Relaxed structures from a DFT study of the C11b MoSi2(110) / 15.5 O atoms per nm² / C11b MoSi2(110) junction

They can include metastable forms and reference structures, such as a clean host or a free molecule. Learned potentials proposed many of the starting structures, and made any amorphous part.

The stack (Mo44O11Si88), relaxed in r2SCAN under constraints:
143
Lattice="9.0348 0 0 4.4962 7.8366 0 0 0 39" pbc="T T F"
Si 1.114 0.645 6.5
Si 5.632 0.645 6.5
Mo 3.383 1.959 6.5
Mo 7.9 1.959 6.5
Si 5.651 3.273 6.5
Si 10.169 3.273 6.5
Si 3.362 4.564 6.5
Si 7.88 4.564 6.5
Mo 5.631 5.877 6.5
Mo 10.148 5.877 6.5
Si 7.899 7.191 6.5
Si 12.417 7.191 6.5
Mo 0 0 8.764
Mo 4.517 0 8.764
Si 2.268 1.314 8.764
Si 6.786 1.314 8.764
Si 4.497 2.604 8.764
Si 9.014 2.604 8.764
Mo 2.248 3.918 8.764
Mo 6.765 3.918 8.764
Si 4.517 5.232 8.764
Si 9.034 5.232 8.764
Si 6.745 6.523 8.764
Si 11.262 6.523 8.764
Si 1.121 0.647 11.032
Si 5.628 0.644 11.034
Mo 3.385 1.959 11.013
Mo 7.897 1.964 11.009
Si 5.644 3.274 11.029
Si 10.173 3.275 11.035
Si 3.374 4.57 11.041
Si 7.878 4.567 11.028
Mo 5.633 5.875 11.013
Mo 10.146 5.879 11.009
Si 7.888 7.189 11.042
Si 12.413 7.186 11.029
Mo 4.498 7.824 13.24
Si 2.27 1.32 13.315
Si 6.765 1.298 13.274
Si 4.499 2.619 13.305
Si 9.04 2.601 13.267
Mo 2.263 3.92 13.278
Mo 6.756 3.923 13.276
Si 9.032 5.241 13.268
Si 6.741 6.522 13.349
Si 11.277 6.524 13.303
Mo 8.998 7.834 13.292
Si 4.504 5.223 13.365
Mo 7.909 1.939 15.383
Si 7.989 4.451 15.423
Si 5.651 0.634 15.537
Si 1.054 0.696 15.518
Si 10.212 3.245 15.516
Mo 10.13 5.854 15.478
Si 12.399 7.236 15.535
Mo 3.417 1.978 15.583
Si 5.658 3.157 15.585
Mo 5.577 5.976 15.563
Si 7.776 7.335 15.622
Si 3.342 4.641 15.74
Si 7.295 3.24 17.416
Mo 7.768 5.72 17.531
O 9.835 5.895 17.512
Mo 4.937 3.968 17.823
Si 5.253 6.332 18.023
Si 2.856 1.869 18.059
O 1.209 1.58 18.265
O 3.079 3.407 18.805
Si 10.031 6.435 19.012
O 7.868 2.714 19.091
O 5.896 0.148 19.185
O 3.468 0.99 19.346
Si 9.316 1.986 19.498
O 8.511 6.058 19.49
O 11.249 5.592 19.643
O 5.45 2.627 19.783
Si 4.906 1.065 20.192
Si 2.471 4.04 20.25
Mo 6.548 5.981 20.232
O 10.046 3.218 20.251
Si 6.763 3.532 20.298
O 8.993 0.745 20.462
Mo 4.211 6.489 20.503
Mo 0.59 0.407 22.507
Si 5.22 5.496 22.503
Si 7.476 6.85 22.465
Si 2.888 1.747 22.607
Si 9.686 3.02 22.596
Mo 7.396 4.196 22.61
Mo 2.949 4.333 22.642
Si 9.685 5.62 22.593
Si 11.771 6.971 22.563
Mo 5.118 0.447 22.663
Si 7.359 1.705 22.666
Si 5.113 2.967 22.67
Si 1.746 1.021 24.805
Si 6.295 3.656 24.84
Si 10.81 3.662 24.842
Si 8.529 4.949 24.829
Si 4.025 4.974 24.847
Mo 6.279 6.267 24.796
Mo 10.797 6.269 24.841
Si 8.521 7.576 24.826
Si 13.074 7.579 24.764
Si 6.267 1.039 24.869
Mo 8.547 2.342 24.87
Mo 4.003 2.352 24.872
Mo 0.647 0.383 27.105
Mo 5.16 0.388 27.113
Si 2.902 1.7 27.105
Si 7.433 1.701 27.106
Si 5.138 2.998 27.112
Si 9.659 2.995 27.103
Mo 2.89 4.316 27.113
Mo 7.405 4.315 27.107
Si 5.161 5.628 27.091
Si 9.673 5.623 27.105
Si 7.388 6.913 27.092
Si 11.913 6.918 27.097
Si 1.756 1.037 29.366
Si 6.274 1.037 29.366
Mo 4.025 2.351 29.366
Mo 8.542 2.351 29.366
Si 6.293 3.665 29.366
Si 10.81 3.665 29.366
Si 4.004 4.955 29.366
Si 8.522 4.955 29.366
Mo 6.273 6.269 29.366
Mo 10.79 6.269 29.366
Si 8.541 7.583 29.366
Si 13.059 7.583 29.366
Mo 0.642 0.392 31.63
Mo 5.159 0.392 31.63
Si 2.91 1.706 31.63
Si 7.428 1.706 31.63
Si 5.139 2.996 31.63
Si 9.656 2.996 31.63
Mo 2.89 4.31 31.63
Mo 7.407 4.31 31.63
Si 5.158 5.624 31.63
Si 9.676 5.624 31.63
Si 7.387 6.915 31.63
Si 11.904 6.915 31.63

The stack (Mo43O11Si86), relaxed in r2SCAN under constraints:
140
Lattice="9.0348 0 0 4.4962 7.8366 0 0 0 39" pbc="T T F"
Si 1.114 0.645 6.5
Si 5.632 0.645 6.5
Mo 3.383 1.959 6.5
Mo 7.9 1.959 6.5
Si 5.651 3.273 6.5
Si 10.169 3.273 6.5
Si 3.362 4.564 6.5
Si 7.88 4.564 6.5
Mo 5.631 5.877 6.5
Mo 10.148 5.877 6.5
Si 7.899 7.191 6.5
Si 12.417 7.191 6.5
Mo 0 0 8.764
Mo 4.517 0 8.764
Si 2.268 1.314 8.764
Si 6.786 1.314 8.764
Si 4.497 2.604 8.764
Si 9.014 2.604 8.764
Mo 2.248 3.918 8.764
Mo 6.765 3.918 8.764
Si 4.517 5.232 8.764
Si 9.034 5.232 8.764
Si 6.745 6.523 8.764
Si 11.262 6.523 8.764
Si 1.113 0.648 11.037
Si 5.633 0.649 11.031
Mo 3.384 1.959 11.006
Mo 7.901 1.959 11.009
Si 5.649 3.273 11.032
Si 10.166 3.272 11.023
Si 7.886 4.567 11.041
Mo 5.631 5.881 11.012
Mo 10.148 5.876 11.018
Si 7.893 7.188 11.033
Si 12.411 7.189 11.023
Si 3.369 4.565 11.052
Mo 4.52 0.003 13.27
Si 2.275 1.325 13.275
Si 6.769 1.314 13.287
Si 4.517 2.624 13.313
Si 9.051 2.639 13.297
Mo 6.76 3.927 13.262
Mo 11.28 3.921 13.273
Si 4.523 5.236 13.323
Si 9.03 5.222 13.325
Si 6.747 6.52 13.325
Si 11.257 6.525 13.3
Mo 13.517 7.834 13.271
Si 1.148 0.694 15.405
Mo 3.395 1.93 15.497
Mo 7.923 2.023 15.457
Si 3.357 4.514 15.494
Si 7.894 4.59 15.547
Mo 10.142 5.839 15.478
Mo 5.652 5.87 15.507
Si 5.61 0.64 15.57
Si 5.69 3.272 15.603
Si 7.939 7.187 15.553
Si 12.33 7.241 15.597
Mo 10.163 3.244 16.305
Si 2.709 1.865 17.836
Si 12.828 6.856 17.768
Si 8.364 2.062 17.861
O 5.398 6.43 17.971
Si 10.863 4.485 18.412
O 8.23 0.493 18.636
O 11.971 5.761 18.661
O 2.62 0.492 18.753
O 2.833 3.127 19.105
O 7.858 2.991 19.189
Si 6.44 6.904 19.177
O 7.457 5.683 19.432
O 5.159 2.417 19.649
O 9.82 4.713 19.647
Si 8.279 4.41 20.133
Si 3.934 3.059 20.446
O 5.531 7.218 20.477
O 10.518 7.781 20.618
Mo 6.816 1.784 20.685
Mo 12.55 7.568 20.776
Si 3.521 1.016 22.634
Si 10.313 2.399 22.612
Mo 7.997 3.74 22.623
Si 10.295 4.981 22.622
Mo 10.297 7.602 22.63
Si 8.185 1.187 22.673
Si 5.71 2.477 22.713
Mo 3.496 3.627 22.736
Si 5.782 4.984 22.685
Si 3.498 6.096 22.679
Si 8.018 6.296 22.681
Mo 5.741 7.537 22.657
Si 6.902 0.399 24.849
Si 2.375 0.398 24.882
Mo 4.642 1.697 24.9
Mo 9.155 1.717 24.911
Si 2.368 3.008 24.92
Si 6.91 3.029 24.909
Si 4.632 4.314 24.928
Si 9.148 4.327 24.881
Mo 6.901 5.631 24.927
Mo 11.408 5.633 24.915
Si 4.642 6.939 24.882
Si 9.16 6.942 24.893
Si 3.525 1.061 27.17
Si 8.041 1.062 27.162
Si 5.76 2.351 27.17
Si 10.277 2.358 27.183
Mo 3.509 3.669 27.177
Mo 8.027 3.667 27.175
Si 5.778 4.986 27.179
Si 10.29 4.982 27.173
Si 8.01 6.277 27.172
Si 12.523 6.279 27.167
Mo 5.754 7.592 27.171
Mo 10.274 7.589 27.174
Si 2.375 0.397 29.434
Si 6.892 0.397 29.434
Mo 4.643 1.711 29.434
Mo 9.161 1.711 29.434
Si 2.394 3.025 29.434
Si 6.912 3.025 29.434
Si 4.623 4.316 29.434
Si 9.14 4.316 29.434
Mo 6.891 5.629 29.434
Mo 11.409 5.629 29.434
Si 4.642 6.943 29.434
Si 9.16 6.943 29.434
Si 3.529 1.066 31.698
Si 8.046 1.066 31.698
Si 5.757 2.356 31.698
Si 10.275 2.356 31.698
Mo 3.509 3.67 31.698
Mo 8.026 3.67 31.698
Si 5.777 4.984 31.698
Si 10.294 4.984 31.698
Si 8.006 6.275 31.698
Si 12.523 6.275 31.698
Mo 5.757 7.588 31.698
Mo 10.274 7.588 31.698

The stack (Mo42O11Si84), relaxed in r2SCAN under constraints:
137
Lattice="9.0348 0 0 4.4962 7.8366 0 0 0 39" pbc="T T F"
Si 1.114 0.645 6.5
Si 5.632 0.645 6.5
Mo 3.383 1.959 6.5
Mo 7.9 1.959 6.5
Si 5.651 3.273 6.5
Si 10.169 3.273 6.5
Si 3.362 4.564 6.5
Si 7.88 4.564 6.5
Mo 5.631 5.877 6.5
Mo 10.148 5.877 6.5
Si 7.899 7.191 6.5
Si 12.417 7.191 6.5
Mo 0 0 8.764
Mo 4.517 0 8.764
Si 2.268 1.314 8.764
Si 6.786 1.314 8.764
Si 4.497 2.604 8.764
Si 9.014 2.604 8.764
Mo 2.248 3.918 8.764
Mo 6.765 3.918 8.764
Si 4.517 5.232 8.764
Si 9.034 5.232 8.764
Si 6.745 6.523 8.764
Si 11.262 6.523 8.764
Si 5.636 0.646 11.024
Si 1.124 0.65 11.027
Mo 3.381 1.951 11.02
Mo 7.899 1.963 11.014
Si 5.651 3.27 11.031
Si 10.159 3.268 11.039
Si 3.362 4.565 11.017
Si 7.885 4.569 11.032
Mo 5.633 5.876 11.01
Mo 10.142 5.881 11.004
Si 7.892 7.188 11.045
Si 12.417 7.194 11.052
Mo 11.284 3.923 13.248
Mo 13.5 7.824 13.246
Si 6.776 1.311 13.311
Si 4.509 2.608 13.293
Si 9.023 2.578 13.331
Mo 6.784 3.921 13.265
Si 4.513 5.228 13.279
Si 9.04 5.202 13.315
Si 11.27 6.518 13.287
Si 6.714 6.559 13.326
Mo 9.006 7.818 13.285
Si 2.232 1.316 13.365
Si 5.627 0.602 15.529
Mo 3.462 2.056 15.498
Si 10.198 3.173 15.495
Si 5.633 3.345 15.476
Si 3.384 4.535 15.463
Mo 10.222 5.818 15.495
Mo 5.582 5.877 15.51
Si 8.065 6.928 15.456
Si 12.435 7.287 15.469
Mo 7.782 2.024 15.639
Si 7.85 4.524 15.619
O 2.744 0.134 16.524
Si 4.631 6.641 17.632
Si 8.975 1.845 17.791
O 10.248 5.567 17.839
Si 6.527 1.746 17.878
Si 3.865 2.76 17.889
Si 2.592 0.199 18.163
O 0.906 0.379 18.215
O 5.72 0.346 18.298
O 5.445 2.874 18.384
O 9.922 2.999 18.4
O 12.364 6.808 18.561
O 3.2 4.027 18.773
O 7.631 6.723 18.845
O 3.234 1.508 18.874
Si 10.739 6.779 18.924
O 7.798 1.738 19.012
Si 10.593 4.343 18.96
Mo 7.829 6.686 20.824
Mo 3.465 4.16 21.103
Mo 10.179 5.486 21.183
Si 1.15 0.206 21.312
Si 5.662 0.252 21.295
Mo 3.386 1.497 21.293
Mo 7.907 1.551 21.331
Si 10.148 2.824 21.312
Si 5.657 2.856 21.252
Si 7.927 4.126 21.264
Si 12.466 6.793 21.292
Mo 5.669 5.453 21.458
Si 11.313 4.78 23.448
Si 8.989 6.154 23.413
Si 4.536 0.834 23.483
Si 9.065 0.851 23.487
Si 2.272 2.228 23.481
Si 6.774 2.224 23.478
Mo 4.52 3.478 23.523
Mo 9.054 3.491 23.518
Si 6.821 4.758 23.525
Si 4.506 6.141 23.526
Mo 6.79 7.427 23.518
Mo 11.29 7.416 23.501
Si 3.402 0.216 25.737
Si 7.917 0.215 25.741
Mo 1.147 1.53 25.732
Mo 5.664 1.533 25.727
Si 3.409 2.845 25.745
Si 7.932 2.847 25.741
Si 5.655 4.136 25.744
Si 10.171 4.135 25.731
Mo 3.399 5.447 25.722
Mo 7.917 5.451 25.735
Si 5.666 6.766 25.736
Si 10.172 6.766 25.721
Si 4.553 0.887 27.998
Si 9.07 0.887 27.998
Si 2.264 2.178 27.998
Si 6.781 2.178 27.998
Mo 4.532 3.492 27.998
Mo 9.05 3.492 27.998
Si 6.801 4.806 27.998
Si 11.318 4.806 27.998
Si 4.512 6.096 27.998
Si 9.029 6.096 27.998
Mo 6.78 7.41 27.998
Mo 11.298 7.41 27.998
Si 3.398 0.219 30.262
Si 7.916 0.219 30.262
Mo 1.149 1.533 30.262
Mo 5.667 1.533 30.262
Si 3.418 2.847 30.262
Si 7.935 2.847 30.262
Si 5.646 4.137 30.262
Si 10.164 4.137 30.262
Mo 3.398 5.451 30.262
Mo 7.915 5.451 30.262
Si 5.666 6.765 30.262
Si 10.183 6.765 30.262

The stack (Mo44O11Si88), relaxed in r2SCAN under constraints:
143
Lattice="9.0348 0 0 4.4962 7.8366 0 0 0 39" pbc="T T F"
Si 1.114 0.645 6.5
Si 5.632 0.645 6.5
Mo 3.383 1.959 6.5
Mo 7.9 1.959 6.5
Si 5.651 3.273 6.5
Si 10.169 3.273 6.5
Si 3.362 4.564 6.5
Si 7.88 4.564 6.5
Mo 5.631 5.877 6.5
Mo 10.148 5.877 6.5
Si 7.899 7.191 6.5
Si 12.417 7.191 6.5
Mo 0 0 8.764
Mo 4.517 0 8.764
Si 2.268 1.314 8.764
Si 6.786 1.314 8.764
Si 4.497 2.604 8.764
Si 9.014 2.604 8.764
Mo 2.248 3.918 8.764
Mo 6.765 3.918 8.764
Si 4.517 5.232 8.764
Si 9.034 5.232 8.764
Si 6.745 6.523 8.764
Si 11.262 6.523 8.764
Si 1.117 0.649 11.016
Si 5.633 0.649 11.023
Mo 3.383 1.964 11.005
Mo 7.895 1.965 11.018
Si 10.165 3.274 11.046
Si 3.369 4.566 11.042
Si 7.882 4.563 11.034
Mo 5.632 5.87 11.011
Mo 10.148 5.873 11.013
Si 7.899 7.189 11.038
Si 12.409 7.184 11.027
Si 5.651 3.276 11.053
Mo 4.512 0.007 13.249
Mo 4.495 7.832 13.235
Si 2.262 1.32 13.277
Si 6.784 1.293 13.308
Si 4.51 2.6 13.289
Si 9.012 2.612 13.311
Mo 2.251 3.912 13.281
Mo 6.762 3.913 13.325
Si 9.02 5.234 13.321
Si 6.731 6.51 13.267
Si 11.246 6.517 13.296
Si 4.496 5.215 13.357
Si 1.129 0.674 15.448
Si 7.816 7.217 15.404
Mo 3.382 1.926 15.491
Mo 7.922 1.944 15.477
Si 5.626 3.154 15.542
Si 10.171 3.328 15.535
Mo 10.137 5.881 15.467
Mo 5.596 5.956 15.518
Si 12.442 7.206 15.465
Si 3.264 4.629 15.749
Si 5.625 0.637 15.751
Si 7.93 4.662 15.754
O 10.286 7.365 17.129
Si 6.989 3.362 17.535
Mo 4.608 3.872 17.699
Si 3.017 1.305 17.812
O 8.037 2.078 17.873
Si 4.747 6.331 17.865
Mo 7.079 5.659 18.133
O 8.039 7.609 18.236
O 1.494 1.224 18.505
Si 9.687 7.028 18.635
Si 9.215 2.019 19.017
O 3.895 2.233 18.954
O 10.965 5.797 19.048
O 9.695 3.474 19.453
O 8.738 5.856 19.465
O 5.678 0.4 19.575
Si 6.018 4.483 19.996
Si 9.969 4.926 20.14
O 8.633 1.153 20.249
Mo 3.652 5.44 20.21
Si 4.809 1.611 20.262
O 6.121 2.727 20.337
Mo 5.104 7.191 20.29
Si 6.335 2.698 22.213
Si 1.867 0.049 22.428
Si 6.237 0.068 22.444
Mo 8.585 1.337 22.423
Si 4 3.877 22.353
Si 8.465 3.979 22.448
Mo 6.241 5.289 22.411
Si 1.803 2.655 22.462
Mo 10.749 5.279 22.457
Si 3.903 6.636 22.474
Si 8.567 6.629 22.451
Mo 4.051 1.37 22.566
Si 5.159 4.644 24.62
Si 2.897 0.714 24.723
Si 7.43 0.737 24.658
Si 5.165 2.033 24.681
Si 9.657 2.019 24.664
Mo 2.888 3.344 24.694
Mo 7.418 3.332 24.709
Si 9.667 4.635 24.676
Si 7.384 5.935 24.671
Si 11.909 5.933 24.722
Mo 9.665 7.24 24.716
Mo 5.131 7.257 24.684
Si 6.282 0.063 26.949
Si 1.775 2.686 26.946
Si 4.013 3.979 26.943
Si 8.523 3.976 26.935
Si 4.026 6.602 26.95
Si 1.758 0.059 26.955
Mo 4.03 1.376 26.964
Mo 8.547 1.368 26.96
Si 6.294 2.688 26.951
Mo 6.271 5.294 26.958
Mo 10.793 5.289 26.969
Si 8.54 6.6 26.952
Si 2.913 0.727 29.215
Si 7.43 0.727 29.215
Si 5.141 2.018 29.215
Si 9.659 2.018 29.215
Mo 2.892 3.332 29.215
Mo 7.41 3.332 29.215
Si 5.161 4.646 29.215
Si 9.678 4.646 29.215
Si 7.389 5.936 29.215
Si 11.907 5.936 29.215
Mo 5.14 7.25 29.215
Mo 9.658 7.25 29.215
Si 1.758 0.059 31.479
Si 6.276 0.059 31.479
Mo 4.027 1.373 31.479
Mo 8.544 1.373 31.479
Si 1.778 2.687 31.479
Si 6.295 2.687 31.479
Si 4.007 3.977 31.479
Si 8.524 3.977 31.479
Mo 6.275 5.291 31.479
Mo 10.792 5.291 31.479
Si 4.026 6.605 31.479
Si 8.543 6.605 31.479

The stack (Mo42O11Si84), relaxed in r2SCAN under constraints:
137
Lattice="9.0348 0 0 4.4962 7.8366 0 0 0 39" pbc="T T F"
Si 1.114 0.645 6.5
Si 5.632 0.645 6.5
Mo 3.383 1.959 6.5
Mo 7.9 1.959 6.5
Si 5.651 3.273 6.5
Si 10.169 3.273 6.5
Si 3.362 4.564 6.5
Si 7.88 4.564 6.5
Mo 5.631 5.877 6.5
Mo 10.148 5.877 6.5
Si 7.899 7.191 6.5
Si 12.417 7.191 6.5
Mo 0 0 8.764
Mo 4.517 0 8.764
Si 2.268 1.314 8.764
Si 6.786 1.314 8.764
Si 4.497 2.604 8.764
Si 9.014 2.604 8.764
Mo 2.248 3.918 8.764
Mo 6.765 3.918 8.764
Si 4.517 5.232 8.764
Si 9.034 5.232 8.764
Si 6.745 6.523 8.764
Si 11.262 6.523 8.764
Si 1.115 0.646 11.035
Si 5.64 0.648 11.022
Mo 3.386 1.952 11.017
Mo 7.903 1.961 11.026
Si 5.653 3.272 11.018
Si 10.159 3.272 11.023
Si 3.359 4.567 11.041
Si 7.889 4.567 11.031
Mo 5.634 5.877 11.018
Mo 10.14 5.886 11.019
Si 7.897 7.19 11.03
Si 12.413 7.19 11.027
Mo 2.268 3.928 13.229
Mo 4.516 0.012 13.28
Mo 9.027 0.003 13.293
Si 6.785 1.301 13.321
Si 2.256 1.355 13.286
Si 4.501 2.61 13.274
Mo 6.788 3.907 13.284
Si 4.507 5.227 13.278
Si 9.045 5.213 13.336
Si 6.752 6.522 13.299
Si 11.252 6.52 13.311
Si 9.033 2.603 13.351
Si 5.651 3.255 15.43
Si 1.105 0.723 15.479
Mo 3.4 2.073 15.538
Si 7.955 4.372 15.538
Si 3.242 4.616 15.474
Mo 5.611 5.874 15.475
Mo 10.077 5.865 15.538
Si 12.395 7.11 15.54
Si 7.85 7.393 15.454
Si 5.647 0.628 15.571
Mo 7.891 1.856 15.648
Si 10.203 3.265 16.219
Mo 7.66 6.028 17.309
O 5.719 5.685 17.638
Si 4.2 3.063 17.686
O 9.617 5.874 17.711
O 10.25 3.392 17.91
Si 8.545 0.621 17.959
O 3.424 1.661 17.965
Si 7.276 2.801 17.979
O 5.688 2.941 18.311
O 1.072 0.738 18.397
O 12.649 6.922 18.403
O 3.633 4.346 18.598
O 7.952 4.169 18.684
Si 9.608 4.597 18.829
Si 4.657 5.726 18.93
Si 2.515 0.92 19.144
O 7.716 1.582 19.087
O 7.58 7.155 19.105
Mo 2.973 4.022 20.677
Si 7.525 6.75 20.827
Si 5.219 2.76 21.329
Mo 9.81 5.296 21.321
Si 0.785 0.135 21.407
Si 5.218 0.117 21.369
Mo 7.498 1.43 21.361
Mo 5.253 5.408 21.36
Si 11.994 6.669 21.364
Mo 2.957 1.521 21.516
Si 9.767 2.74 21.464
Si 6.37 2.181 23.49
Si 6.419 4.69 23.513
Si 10.927 4.679 23.459
Si 4.126 6.041 23.511
Si 8.591 6.009 23.5
Si 4.137 0.72 23.58
Si 8.627 0.764 23.552
Si 1.845 2.155 23.618
Mo 4.107 3.432 23.555
Mo 8.621 3.401 23.614
Mo 6.371 7.332 23.615
Mo 10.88 7.32 23.578
Si 2.986 0.139 25.802
Si 7.494 0.141 25.792
Mo 5.245 1.458 25.797
Mo 9.762 1.458 25.809
Si 3.007 2.786 25.793
Si 7.501 2.766 25.791
Si 5.234 4.068 25.759
Si 9.75 4.066 25.771
Mo 7.494 5.369 25.822
Mo 12.011 5.379 25.811
Si 5.239 6.688 25.78
Si 9.753 6.674 25.774
Si 4.132 0.809 28.056
Si 8.649 0.809 28.056
Si 1.843 2.1 28.056
Si 6.36 2.1 28.056
Mo 4.111 3.414 28.056
Mo 8.629 3.414 28.056
Si 6.38 4.728 28.056
Si 10.897 4.728 28.056
Si 4.091 6.018 28.056
Si 8.608 6.018 28.056
Mo 6.36 7.332 28.056
Mo 10.877 7.332 28.056
Si 2.978 0.141 30.32
Si 7.495 0.141 30.32
Mo 5.246 1.455 30.32
Mo 9.764 1.455 30.32
Si 2.997 2.769 30.32
Si 7.515 2.769 30.32
Si 5.226 4.059 30.32
Si 9.743 4.059 30.32
Mo 7.494 5.373 30.32
Mo 12.012 5.373 30.32
Si 5.245 6.687 30.32
Si 9.763 6.687 30.32

The stack (Mo43O11Si86), relaxed in r2SCAN under constraints:
140
Lattice="9.0348 0 0 4.4962 7.8366 0 0 0 39" pbc="T T F"
Si 1.114 0.645 6.5
Si 5.632 0.645 6.5
Mo 3.383 1.959 6.5
Mo 7.9 1.959 6.5
Si 5.651 3.273 6.5
Si 10.169 3.273 6.5
Si 3.362 4.564 6.5
Si 7.88 4.564 6.5
Mo 5.631 5.877 6.5
Mo 10.148 5.877 6.5
Si 7.899 7.191 6.5
Si 12.417 7.191 6.5
Mo 0 0 8.764
Mo 4.517 0 8.764
Si 2.268 1.314 8.764
Si 6.786 1.314 8.764
Si 4.497 2.604 8.764
Si 9.014 2.604 8.764
Mo 2.248 3.918 8.764
Mo 6.765 3.918 8.764
Si 4.517 5.232 8.764
Si 9.034 5.232 8.764
Si 6.745 6.523 8.764
Si 11.262 6.523 8.764
Si 1.118 0.649 11.032
Si 5.637 0.649 11.021
Mo 3.382 1.959 11.019
Mo 7.901 1.96 11.02
Si 5.651 3.27 11.034
Si 10.163 3.264 11.04
Si 3.365 4.562 11.016
Si 7.882 4.565 11.027
Mo 5.631 5.876 11.017
Mo 10.148 5.876 11.017
Si 7.893 7.191 11.025
Si 12.419 7.194 11.048
Mo 4.513 0.015 13.255
Mo 9.02 0.008 13.287
Si 6.778 1.308 13.314
Si 4.497 2.6 13.289
Si 9.018 2.588 13.323
Mo 2.25 3.896 13.268
Mo 6.776 3.903 13.285
Si 4.496 5.222 13.292
Si 9.023 5.221 13.297
Si 6.752 6.549 13.278
Si 11.26 6.516 13.284
Si 2.232 1.291 13.356
Mo 5.613 5.829 15.449
Mo 10.151 5.872 15.417
Si 5.588 0.6 15.525
Si 5.661 3.329 15.521
Si 10.169 3.277 15.49
Si 7.909 7.165 15.507
Si 12.418 7.22 15.495
Mo 3.412 1.989 15.572
Si 3.34 4.586 15.561
Si 7.853 4.577 15.597
Mo 7.814 1.967 15.673
Mo 1.24 0.599 16.276
Si 9.171 2.114 17.799
Si 5.128 6.111 17.768
Si 6.683 1.546 17.908
Si 3.83 2.707 17.987
Si 2.444 0.315 18.396
O 5.844 0.25 18.426
O 5.61 2.794 18.587
O 9.742 3.361 18.67
O 3.905 6.774 18.656
O 8.028 6.916 18.727
O 3.258 4.018 18.83
O 3.366 1.537 19.034
O 8.027 1.458 19.047
O 5.901 5.292 18.994
Si 9.477 7.137 19.444
O 10.368 5.701 19.455
O 1.29 0.395 19.702
Si 10.833 4.079 19.684
Si 8.647 0.006 19.885
Si 5.935 3.953 19.871
Mo 10.678 6.359 21.515
Mo 1.709 1.084 21.606
Si 6.215 1.086 22.219
Si 3.954 2.332 22.201
Si 8.488 2.349 22.207
Mo 10.727 3.624 22.236
Mo 6.183 3.683 22.215
Si 3.891 5.01 22.215
Si 8.467 4.976 22.225
Si 6.213 6.296 22.248
Mo 8.489 7.566 22.266
Mo 12.944 7.594 22.306
Si 2.753 0.455 24.338
Si 9.633 6.858 24.332
Si 7.318 0.423 24.436
Mo 5.076 1.713 24.44
Mo 9.596 1.702 24.421
Si 2.824 2.966 24.409
Si 7.34 2.975 24.429
Si 5.055 4.344 24.416
Si 9.584 4.344 24.415
Mo 7.321 5.614 24.443
Mo 11.827 5.605 24.441
Si 5.063 6.884 24.435
Si 3.95 1.045 26.639
Si 8.447 6.268 26.639
Si 8.477 1.055 26.652
Si 1.673 2.337 26.653
Si 6.187 2.338 26.666
Mo 3.938 3.654 26.665
Mo 8.462 3.653 26.659
Si 6.208 4.972 26.665
Si 10.723 4.969 26.656
Si 3.916 6.251 26.651
Mo 6.188 7.573 26.656
Mo 10.702 7.575 26.659
Si 2.805 0.381 28.919
Si 7.322 0.381 28.919
Mo 5.073 1.695 28.919
Mo 9.591 1.695 28.919
Si 2.824 3.009 28.919
Si 7.342 3.009 28.919
Si 5.053 4.3 28.919
Si 9.57 4.3 28.919
Mo 7.321 5.614 28.919
Mo 11.839 5.614 28.919
Si 5.072 6.927 28.919
Si 9.59 6.927 28.919
Si 3.959 1.05 31.183
Si 8.476 1.05 31.183
Si 1.67 2.341 31.183
Si 6.188 2.341 31.183
Mo 3.939 3.654 31.183
Mo 8.456 3.654 31.183
Si 6.207 4.968 31.183
Si 10.724 4.968 31.183
Si 3.918 6.259 31.183
Si 8.436 6.259 31.183
Mo 6.187 7.573 31.183
Mo 10.704 7.573 31.183
